Relaxed structures from a DFT study of the Te vacancy at the coherent twin boundary on (111) in CdTe (F-43m)

They can include metastable forms and reference structures, such as a clean host or a free molecule. Learned potentials proposed many of the starting structures, and made any amorphous part.

A guest at one site (Cd120Te119), relaxed in r2SCAN:
239
Lattice="13.9106 -8.0313 0 0 16.0625 0 0 0 37.8799" pbc="T T T"
Cd 9.259 -0.058 -0.002
Cd 4.59 -0.005 0.037
Cd 4.652 7.973 -0.002
Cd 9.321 8.026 0.037
Cd 0 15.788 0.809
Te 6.973 -3.999 2.822
Te 11.522 -3.966 2.804
Te 9.181 0.05 2.836
Te 6.939 4.032 2.822
Te 2.391 4.066 2.804
Te 11.64 4.086 2.819
Te 0.001 8.005 2.836
Te 4.731 8.083 2.836
Te 2.272 12.119 2.82
Te 4.365 -0.066 2.863
Te 9.546 7.964 2.863
Cd 12.307 6.868 3.388
Cd 1.603 14.902 3.389
Cd 6.808 -1.303 3.744
Cd 7.103 6.728 3.744
Cd 0.001 10.695 3.733
Cd 11.514 -1.267 3.762
Cd 4.662 2.598 3.764
Cd 9.296 2.757 3.75
Cd 2.398 6.765 3.762
Cd 9.251 10.63 3.764
Cd 4.616 10.79 3.751
Cd 0.001 3.344 3.984
Te 2.214 -1.269 6.325
Te 11.698 6.762 6.325
Te 9.266 -5.315 6.597
Te 6.921 -1.285 6.583
Te 11.58 -1.303 6.602
Te 4.645 2.716 6.597
Te 9.297 2.728 6.588
Te 2.331 6.728 6.602
Te 6.99 6.746 6.583
Te 0 10.761 6.585
Te 4.615 10.76 6.588
Te 0.001 2.713 6.672
Cd 4.526 -2.582 7.414
Cd 9.385 5.449 7.414
Cd 9.244 -2.632 7.537
Cd 2.357 1.299 7.501
Cd 6.973 1.394 7.542
Cd 11.612 1.384 7.542
Cd 4.667 5.399 7.537
Cd 11.555 9.33 7.501
Cd 2.299 9.415 7.542
Cd 6.939 9.426 7.542
Cd 0 13.471 7.514
Cd 0.001 5.425 7.586
Te 4.603 -2.622 10.293
Te 9.308 5.409 10.293
Te 11.591 -6.673 10.351
Te 9.261 -2.644 10.383
Te 2.32 1.358 10.352
Te 6.967 1.379 10.385
Te 11.593 1.371 10.388
Te 0 5.395 10.417
Te 4.65 5.387 10.383
Te 2.318 9.402 10.388
Te 6.945 9.411 10.385
Te 0 13.422 10.356
Cd 9.277 -5.328 11.319
Cd 2.312 -1.31 11.335
Cd 6.922 -1.312 11.303
Cd 11.575 -1.302 11.346
Cd 0 2.694 11.311
Cd 4.634 2.703 11.32
Cd 9.284 2.748 11.306
Cd 2.336 6.729 11.346
Cd 6.99 6.72 11.303
Cd 11.599 6.722 11.335
Cd 0 10.747 11.326
Cd 4.627 10.779 11.306
Te 9.278 -5.335 14.165
Te 2.318 -1.319 14.173
Te 6.946 -1.319 14.151
Te 11.588 -1.315 14.185
Te 0 2.694 14.158
Te 4.634 2.697 14.165
Te 9.272 2.71 14.154
Te 2.323 6.716 14.185
Te 6.965 6.712 14.151
Te 11.593 6.712 14.173
Te 0 10.734 14.171
Te 4.639 10.742 14.154
Cd 6.959 -3.993 15.119
Cd 11.595 -3.999 15.124
Cd 0 0.021 15.125
Cd 4.637 0.021 15.124
Cd 9.26 0.03 15.108
Cd 2.316 4.032 15.124
Cd 6.952 4.038 15.119
Cd 11.59 4.034 15.129
Cd 0 8.058 15.128
Cd 4.651 8.061 15.108
Cd 9.274 8.052 15.125
Cd 2.321 12.065 15.129
Te 6.957 -4.007 17.964
Te 11.593 -4.008 17.968
Te 0 0.008 17.968
Te 4.638 0.009 17.968
Te 9.27 0.012 17.956
Te 2.318 4.023 17.968
Te 6.954 4.024 17.964
Te 11.591 4.023 17.972
Te 0 8.042 17.972
Te 4.641 8.043 17.956
Te 9.273 8.04 17.968
Te 2.32 12.054 17.972
Cd 11.592 -6.686 18.925
Cd 4.639 -2.669 18.923
Cd 9.274 -2.665 18.918
Cd 2.319 1.346 18.925
Cd 6.955 1.348 18.925
Cd 11.588 1.344 18.925
Cd 0 5.362 18.923
Cd 4.637 5.367 18.918
Cd 9.271 5.362 18.923
Cd 2.323 9.375 18.925
Cd 6.955 9.379 18.925
Cd 0 13.393 18.924
Te 9.273 -2.68 21.764
Te 2.318 1.333 21.768
Te 6.956 1.333 21.77
Te 11.59 1.333 21.77
Te 0 5.349 21.767
Te 9.274 5.35 21.767
Te 4.638 5.351 21.764
Te 2.321 9.364 21.77
Te 6.954 9.364 21.77
Te 11.592 9.364 21.768
Te 0 13.381 21.768
Te 4.637 13.381 21.767
Cd 6.954 -1.346 22.727
Cd 11.592 -1.346 22.725
Cd 0 2.672 22.723
Cd 4.637 2.673 22.72
Cd 9.273 2.674 22.728
Cd 2.319 6.685 22.725
Cd 6.956 6.685 22.727
Cd 11.592 6.687 22.725
Cd 0 10.702 22.72
Cd 4.638 10.705 22.728
Cd 9.274 10.705 22.72
Cd 2.319 14.718 22.725
Te 6.953 -1.362 25.571
Te 11.593 -1.361 25.569
Te 0 2.658 25.567
Te 4.634 2.657 25.564
Te 9.27 2.664 25.572
Te 2.317 6.67 25.569
Te 6.958 6.669 25.571
Te 11.592 6.675 25.569
Te 0 10.695 25.565
Te 4.64 10.696 25.572
Te 9.277 10.689 25.564
Te 2.318 14.706 25.569
Cd 11.593 -4.04 26.533
Cd 4.635 -0.018 26.53
Cd 9.273 -0.018 26.516
Cd 2.317 3.991 26.533
Cd 6.945 3.991 26.54
Cd 11.592 3.998 26.532
Cd 0 8.018 26.522
Cd 4.638 8.013 26.516
Cd 9.275 8.014 26.53
Cd 2.318 12.029 26.532
Cd 6.965 12.023 26.54
Cd 0 16.044 26.528
Te 11.599 -4.055 29.383
Te 4.637 -0.034 29.38
Te 9.273 -0.029 29.363
Te 2.312 3.977 29.383
Te 6.926 3.969 29.391
Te 11.588 3.99 29.382
Te 0 8.017 29.371
Te 4.638 8.003 29.363
Te 9.274 7.997 29.38
Te 2.323 12.021 29.382
Te 6.985 12 29.391
Te 0 16.029 29.379
Cd 6.96 -1.377 30.318
Cd 11.594 -1.367 30.305
Cd 9.265 2.647 30.321
Cd 2.317 6.664 30.305
Cd 6.951 6.654 30.318
Cd 11.593 6.667 30.342
Cd 0 10.692 30.346
Cd 4.647 10.679 30.321
Cd 2.318 14.698 30.342
Cd 0 2.634 30.353
Cd 4.61 2.628 30.379
Cd 9.301 10.659 30.379
Te 11.591 -1.376 33.144
Te 2.321 6.655 33.144
Te 6.963 -1.389 33.158
Te 0 2.624 33.203
Te 4.569 2.596 33.23
Te 9.255 2.633 33.162
Te 6.948 6.642 33.158
Te 11.59 6.654 33.188
Te 9.342 10.627 33.23
Te 0 10.697 33.191
Te 4.656 10.664 33.162
Te 2.321 14.685 33.188
Cd 9.281 -2.73 34.101
Cd 6.934 1.29 34.108
Cd 11.586 1.3 34.091
Cd 0 5.322 34.089
Cd 4.63 5.301 34.101
Cd 9.266 5.308 34.121
Cd 2.325 9.332 34.091
Cd 6.977 9.321 34.108
Cd 4.645 13.34 34.121
Cd 0 13.38 34.165
Cd 2.251 1.252 34.269
Cd 11.66 9.283 34.269
Te 9.292 -2.744 36.942
Te 11.578 1.28 36.932
Te 0 5.32 36.927
Te 4.619 5.287 36.943
Te 2.333 9.312 36.932
Te 6.926 1.283 36.951
Te 9.285 5.329 36.953
Te 6.985 9.314 36.951
Te 0 13.395 37.017
Te 4.626 13.361 36.953
Te 2.129 1.173 37.138
Te 11.782 9.204 37.138
Cd 11.62 -4.121 37.822
Cd 2.291 3.91 37.822
Cd 6.971 3.975 37.858
Cd 11.61 3.953 37.869
Cd 0.001 8 37.876
Cd 2.302 11.984 37.87
Cd 6.941 12.006 37.858

A guest at one site (Cd120Te119), relaxed in r2SCAN:
239
Lattice="13.9106 -8.0313 0 0 16.0625 0 0 0 37.8799" pbc="T T T"
Cd 6.947 -4.011 -0.002
Cd 9.263 0.003 0.004
Cd 4.629 8.039 0.003
Te 13.894 -8.021 2.836
Te 6.938 -4.006 2.838
Te 11.577 -4.006 2.836
Te 4.62 0.009 2.836
Te 9.25 0.007 2.845
Te 13.891 0.014 2.836
Te 2.301 4.027 2.834
Te 6.934 4.026 2.836
Te 11.574 4.025 2.834
Te 4.619 8.049 2.845
Te 9.258 8.04 2.836
Te 2.302 12.057 2.836
Cd 9.258 -5.345 3.787
Cd 13.895 -5.344 3.791
Cd 2.301 -1.328 3.788
Cd 6.93 -1.333 3.804
Cd 11.574 -1.329 3.789
Cd 4.615 2.686 3.792
Cd 9.253 2.689 3.787
Cd 13.892 2.692 3.792
Cd 2.298 6.704 3.787
Cd 6.938 6.704 3.789
Cd 11.576 6.701 3.791
Cd 4.619 10.728 3.804
Te 9.249 -5.34 6.626
Te 13.887 -5.342 6.631
Te 2.286 -1.32 6.63
Te 6.908 -1.333 6.646
Te 11.565 -1.327 6.629
Te 4.601 2.687 6.631
Te 9.245 2.7 6.627
Te 13.885 2.703 6.631
Te 2.285 6.707 6.627
Te 6.932 6.711 6.63
Te 11.57 6.708 6.631
Te 4.609 10.747 6.646
Cd 11.567 -6.678 7.588
Cd 9.241 -2.662 7.58
Cd 13.881 -2.669 7.596
Cd 4.581 -2.645 7.649
Cd 2.285 1.347 7.607
Cd 6.928 1.353 7.573
Cd 11.565 1.356 7.569
Cd 4.608 5.369 7.569
Cd 9.252 5.376 7.596
Cd 13.887 5.38 7.607
Cd 2.293 9.386 7.573
Cd 6.926 9.391 7.58
Te 11.557 -6.672 10.43
Te 9.224 -2.661 10.424
Te 13.872 -2.683 10.442
Te 6.923 1.357 10.418
Te 11.558 1.36 10.414
Te 4.602 5.373 10.414
Te 9.26 5.391 10.442
Te 2.286 9.389 10.417
Te 6.917 9.405 10.424
Te 4.522 -2.611 10.503
Te 2.277 1.352 10.455
Te 13.879 5.384 10.454
Cd 13.868 -5.359 11.436
Cd 9.243 -5.336 11.392
Cd 6.903 -1.324 11.364
Cd 11.553 -1.321 11.351
Cd 4.604 2.697 11.362
Cd 9.238 2.703 11.356
Cd 13.877 2.696 11.362
Cd 2.278 6.711 11.356
Cd 6.921 6.718 11.35
Cd 11.576 6.732 11.436
Cd 4.598 10.747 11.364
Cd 2.201 -1.271 11.564
Te 9.27 -5.352 14.221
Te 6.888 -1.318 14.208
Te 11.546 -1.311 14.19
Te 4.611 2.685 14.202
Te 9.246 2.704 14.198
Te 13.891 2.696 14.202
Te 2.281 6.704 14.198
Te 6.908 6.718 14.19
Te 4.585 10.756 14.208
Te 13.861 -5.44 14.27
Te 11.642 6.779 14.27
Te 2.028 -1.171 14.427
Cd 6.949 -4.012 15.116
Cd 4.515 -0.018 15.074
Cd 9.223 0.022 15.125
Cd 13.87 0.013 15.129
Cd 2.247 3.996 15.058
Cd 6.924 4.045 15.129
Cd 11.573 4.087 15.058
Cd 4.592 8.064 15.125
Cd 2.274 12.161 15.074
Cd 11.608 -3.977 15.154
Cd 9.248 7.998 15.154
Cd 13.629 -7.868 15.994
Te 11.519 4 17.935
Te 2.295 4.087 17.935
Te 11.62 -4.149 17.98
Te 6.966 -4.022 17.966
Te 9.292 -0.054 17.969
Te 4.675 -0.036 17.953
Te 6.959 4.001 17.977
Te 0.014 8.035 17.977
Te 4.693 8.042 17.969
Te 9.404 8.074 17.98
Te 2.368 12.031 17.953
Cd 12.239 -7.066 18.302
Cd 9.336 -2.757 18.897
Cd 13.819 -2.68 18.916
Cd 7.009 1.319 18.916
Cd 11.585 1.315 18.905
Cd 4.653 5.372 18.905
Cd 9.23 5.435 18.916
Cd 2.362 9.333 18.916
Cd 7.056 9.355 18.897
Cd 4.676 -2.7 18.972
Cd 2.776 1.625 19.092
Cd 13.891 4.814 19.093
Te 11.709 -6.761 21.381
Te 9.331 -2.718 21.741
Te 7.019 9.341 21.741
Te 4.705 -2.716 21.789
Te 2.325 1.32 21.81
Te 6.983 1.314 21.759
Te 11.622 1.332 21.751
Te 0.027 5.336 21.755
Te 4.658 5.332 21.751
Te 9.302 5.34 21.755
Te 2.354 9.358 21.759
Te 0.019 13.389 21.81
Cd 9.444 -5.453 22.545
Cd 13.816 -5.393 22.652
Cd 2.399 -1.385 22.705
Cd 7.036 -1.365 22.712
Cd 11.626 -1.351 22.698
Cd 4.679 2.665 22.731
Cd 9.302 2.666 22.704
Cd 2.342 6.674 22.704
Cd 6.983 6.669 22.698
Cd 11.578 6.793 22.652
Cd 0.031 10.677 22.731
Cd 4.7 10.651 22.711
Te 9.339 -5.392 25.426
Te 2.34 -1.351 25.541
Te 6.993 -1.36 25.547
Te 11.616 -1.354 25.539
Te 0.012 2.657 25.496
Te 9.296 2.665 25.542
Te 2.34 6.679 25.542
Te 6.98 6.679 25.539
Te 11.616 6.693 25.496
Te 4.675 10.686 25.546
Te 4.663 2.658 25.559
Te 0.03 10.695 25.56
Cd 7.033 -4.061 26.443
Cd 11.607 -4.042 26.475
Cd 0.011 -0.007 26.483
Cd 4.668 -0.028 26.498
Cd 9.306 -0.011 26.503
Cd 2.325 3.996 26.474
Cd 6.983 4.009 26.503
Cd 11.612 4.02 26.474
Cd 0.019 8.01 26.503
Cd 4.662 8.009 26.503
Cd 9.303 8.031 26.475
Cd 2.358 12.033 26.498
Te 6.986 -4.033 29.3
Te 11.605 -4.027 29.322
Te 0.015 -0.009 29.328
Te 4.656 -0.013 29.341
Te 9.291 -0.006 29.345
Te 2.328 4.002 29.324
Te 6.97 4.007 29.346
Te 11.608 4.014 29.324
Te 0.015 8.022 29.346
Te 4.651 8.019 29.345
Te 9.29 8.026 29.322
Te 2.339 12.037 29.341
Cd 9.291 -5.364 30.29
Cd 6.976 -1.363 30.279
Cd 11.607 -1.354 30.289
Cd 2.332 -1.346 30.289
Cd 0.01 2.668 30.285
Cd 4.646 2.668 30.287
Cd 9.295 2.674 30.291
Cd 2.332 6.676 30.291
Cd 6.976 6.688 30.289
Cd 11.605 6.689 30.285
Cd 0.013 10.705 30.287
Cd 4.668 10.703 30.279
Te 9.278 -5.357 33.128
Te 2.321 -1.34 33.129
Te 6.96 -1.346 33.121
Te 11.596 -1.344 33.13
Te 0.004 2.675 33.125
Te 4.641 2.675 33.128
Te 9.281 2.675 33.13
Te 2.324 6.688 33.13
Te 6.962 6.692 33.129
Te 11.596 6.691 33.125
Te 0.003 10.706 33.128
Te 4.646 10.708 33.121
Cd 11.596 -6.695 34.081
Cd 4.64 -2.679 34.08
Cd 9.277 -2.679 34.084
Cd 2.321 1.337 34.081
Cd 6.96 1.333 34.075
Cd 11.597 1.333 34.084
Cd 0.004 5.351 34.084
Cd 4.644 5.353 34.084
Cd 9.279 5.352 34.084
Cd 2.326 9.369 34.075
Cd 6.959 9.369 34.084
Cd 0.003 13.384 34.081
Te 11.586 -6.689 36.921
Te 4.63 -2.673 36.921
Te 9.267 -2.673 36.925
Te 13.904 -2.673 36.923
Te 2.312 1.342 36.922
Te 6.949 1.341 36.918
Te 11.583 1.34 36.924
Te 4.631 5.362 36.924
Te 9.267 5.357 36.923
Te 13.904 5.358 36.922
Te 2.313 9.374 36.918
Te 6.948 9.374 36.925
Cd 13.904 -8.027 37.876
Cd 11.586 -4.012 37.876
Cd 4.631 0.004 37.874
Cd 13.904 0.006 37.875
Cd 2.312 4.02 37.874
Cd 6.947 4.018 37.875
Cd 11.585 4.019 37.874
Cd 9.267 8.035 37.876
Cd 2.312 12.05 37.875

A guest at one site (Cd120Te119), relaxed in r2SCAN:
239
Lattice="13.9106 -8.0313 0 0 16.0625 0 0 0 37.8799" pbc="T T T"
Te 11.577 -4.008 2.791
Te 0.008 -0.001 2.821
Te 4.637 -0.001 2.822
Te 9.275 0.001 2.8
Te 2.322 4.007 2.822
Te 6.979 4.023 2.791
Te 11.601 4.012 2.801
Te 0.001 8.023 2.801
Te 4.644 8.023 2.8
Te 9.28 8.032 2.801
Te 2.322 12.021 2.791
Te 6.954 12.043 2.801
Cd 13.884 -5.34 3.704
Cd 6.964 -1.345 3.72
Cd 11.591 -1.335 3.727
Cd 4.672 2.691 3.703
Cd 9.286 2.674 3.727
Cd 2.323 6.694 3.72
Cd 6.964 6.696 3.727
Cd 11.592 6.686 3.72
Cd 0.001 10.697 3.727
Cd 4.644 10.697 3.727
Cd 9.269 10.706 3.727
Cd 2.322 14.685 3.704
Te 13.848 -5.324 6.589
Te 6.976 -1.356 6.581
Te 11.579 -1.339 6.582
Te 4.701 2.708 6.588
Te 9.287 2.681 6.581
Te 2.32 6.709 6.581
Te 6.971 6.692 6.581
Te 11.573 6.675 6.581
Te 0.002 10.687 6.581
Te 4.636 10.686 6.581
Te 9.262 10.711 6.581
Te 2.319 14.645 6.589
Cd 2.319 1.332 6.838
Cd 7.004 1.307 7.506
Cd 11.593 1.332 7.529
Cd 13.865 5.319 7.506
Cd -0.001 5.402 7.505
Cd 4.64 5.402 7.506
Cd 11.545 9.337 7.506
Cd 6.956 9.363 7.529
Cd 4.684 13.351 7.505
Cd 9.286 -2.69 7.554
Cd 9.263 5.341 7.555
Cd 2.319 9.377 7.554
Te 4.704 -2.69 10.372
Te 9.296 -2.697 10.403
Te 6.998 1.277 10.373
Te 11.591 1.33 10.382
Te 9.251 5.334 10.404
Te 13.841 5.337 10.373
Te 0.028 5.408 10.372
Te 4.61 5.411 10.373
Te 11.549 9.307 10.373
Te 2.318 9.388 10.403
Te 6.953 9.363 10.382
Cd 7.007 -1.376 11.433
Cd 11.586 -1.319 11.368
Cd 13.888 2.647 11.369
Cd 9.303 2.662 11.369
Cd 2.318 6.746 11.434
Cd 6.963 6.715 11.369
Cd 11.539 6.655 11.434
Cd 4.657 10.683 11.368
Cd 9.243 10.693 11.369
Cd 13.323 -5.024 11.598
Cd 5.223 3.008 11.596
Cd 2.317 14.04 11.598
Te 6.999 -1.366 14.236
Te 11.61 -1.352 14.198
Te 9.262 2.665 14.199
Te 2.322 6.735 14.237
Te 6.944 6.68 14.199
Te 11.555 6.665 14.237
Te 0.003 10.721 14.198
Te 4.64 10.721 14.199
Te 9.291 10.696 14.198
Te 2.321 -1.325 14.267
Te 0.018 2.663 14.267
Te 4.624 2.663 14.267
Cd 11.579 -4.011 15.213
Cd 4.705 -0.043 15.193
Cd 9.312 0 15.185
Cd 13.892 0.024 15.185
Cd 6.974 4.02 15.213
Cd 11.582 3.978 15.185
Cd 2.321 4.087 15.193
Cd 9.242 8.032 15.185
Cd 13.848 7.989 15.195
Cd 4.662 8.055 15.185
Cd 2.321 12.024 15.213
Cd 6.972 12.01 15.185
Te 11.595 -4.017 18.023
Te 0.004 -0.003 18.009
Te 4.644 -0.003 18.008
Te 9.286 -0.002 18.005
Te 2.324 4.015 18.008
Te 6.962 4.014 18.022
Te 11.594 4.008 18.005
Te 0.002 8.034 18.005
Te 4.646 8.034 18.005
Te 9.273 8.029 18.005
Te 2.324 12.042 18.023
Te 6.964 12.039 18.005
Cd 4.65 -2.684 18.965
Cd 9.272 -2.675 18.968
Cd 2.324 1.336 18.961
Cd 6.968 1.331 18.965
Cd 11.598 1.336 18.975
Cd 13.908 5.347 18.965
Cd 0.005 5.361 18.965
Cd 4.642 5.361 18.965
Cd 9.285 5.355 18.968
Cd 2.324 9.36 18.968
Cd 6.961 9.368 18.975
Cd 11.59 9.363 18.965
Te 11.598 -6.695 21.789
Te 4.645 -2.677 21.789
Te 9.28 -2.677 21.792
Te 2.325 1.338 21.785
Te 6.962 1.337 21.789
Te 11.599 1.338 21.797
Te 0.008 5.355 21.789
Te 4.643 5.355 21.789
Te 9.281 5.354 21.791
Te 2.325 9.368 21.792
Te 6.962 9.369 21.797
Te 0.005 13.385 21.789
Cd 9.282 -5.354 22.74
Cd 2.325 -1.34 22.735
Cd 6.962 -1.339 22.742
Cd 11.599 -1.341 22.74
Cd 0.006 2.677 22.735
Cd 4.644 2.677 22.735
Cd 9.279 2.677 22.74
Cd 2.325 6.692 22.742
Cd 6.962 6.691 22.74
Cd 11.598 6.692 22.742
Cd 0.008 10.709 22.74
Cd 4.642 10.709 22.74
Te 9.283 -5.353 25.569
Te 2.327 -1.337 25.565
Te 6.963 -1.337 25.57
Te 11.601 -1.338 25.569
Te 0.009 2.678 25.565
Te 4.645 2.678 25.565
Te 9.281 2.678 25.569
Te 2.327 6.694 25.57
Te 6.963 6.693 25.569
Te 11.6 6.694 25.57
Te 0.009 10.71 25.569
Te 4.645 10.71 25.569
Cd 6.964 -4.015 26.516
Cd 11.602 -4.015 26.516
Cd 0.009 0.002 26.514
Cd 4.644 0.002 26.514
Cd 9.283 0.001 26.516
Cd 2.327 4.015 26.514
Cd 6.962 4.016 26.516
Cd 11.6 4.016 26.516
Cd 0.008 8.033 26.516
Cd 4.645 8.033 26.516
Cd 9.281 8.032 26.516
Cd 2.327 12.05 26.516
Te 6.964 -4.015 29.355
Te 11.601 -4.015 29.356
Te 0.008 0.002 29.354
Te 4.644 0.002 29.354
Te 9.282 0.001 29.355
Te 2.326 4.016 29.354
Te 6.962 4.016 29.356
Te 11.599 4.016 29.355
Te 0.008 8.033 29.355
Te 4.644 8.033 29.355
Te 9.281 8.032 29.355
Te 2.326 12.05 29.356
Cd 9.283 -5.354 30.293
Cd 2.326 -1.336 30.294
Cd 6.963 -1.337 30.29
Cd 11.601 -1.338 30.293
Cd 0.009 2.678 30.294
Cd 4.644 2.678 30.294
Cd 9.281 2.677 30.293
Cd 2.326 6.693 30.29
Cd 6.962 6.693 30.293
Cd 11.6 6.694 30.29
Cd 0.008 10.711 30.293
Cd 4.645 10.711 30.293
Te 9.282 -5.355 33.132
Te 2.325 -1.337 33.133
Te 6.961 -1.338 33.128
Te 11.6 -1.34 33.132
Te 0.008 2.676 33.133
Te 4.642 2.676 33.133
Te 9.279 2.676 33.132
Te 2.325 6.692 33.129
Te 6.96 6.692 33.132
Te 11.6 6.693 33.129
Te 0.007 10.71 33.132
Te 4.643 10.71 33.132
Cd 11.601 -6.694 34.063
Cd 4.644 -2.675 34.063
Cd 9.279 -2.677 34.058
Cd 2.325 1.339 34.068
Cd 6.96 1.337 34.063
Cd 11.599 1.338 34.059
Cd 0.009 5.353 34.063
Cd 4.642 5.353 34.063
Cd 9.281 5.355 34.058
Cd 2.325 9.369 34.058
Cd 6.962 9.37 34.059
Cd 0.006 13.387 34.063
Te 11.601 -6.696 36.909
Te 4.642 -2.675 36.909
Te 9.275 -2.677 36.902
Te 2.324 1.337 36.915
Te 6.957 1.335 36.909
Te 11.598 1.337 36.904
Te 0.009 5.35 36.909
Te 4.639 5.35 36.909
Te 9.283 5.355 36.902
Te 2.324 9.363 36.902
Te 6.961 9.368 36.904
Te 0.006 13.387 36.909
Cd 6.96 -4.018 37.83
Cd 11.594 -4.015 37.818
Cd 0.007 -0.001 37.844
Cd 4.641 -0.001 37.844
Cd 9.28 0 37.829
Cd 2.324 4.012 37.844
Cd 6.964 4.016 37.818
Cd 11.599 4.013 37.829
Cd 0.004 8.029 37.83
Cd 4.644 8.029 37.829
Cd 9.279 8.031 37.829
Cd 2.324 12.041 37.818
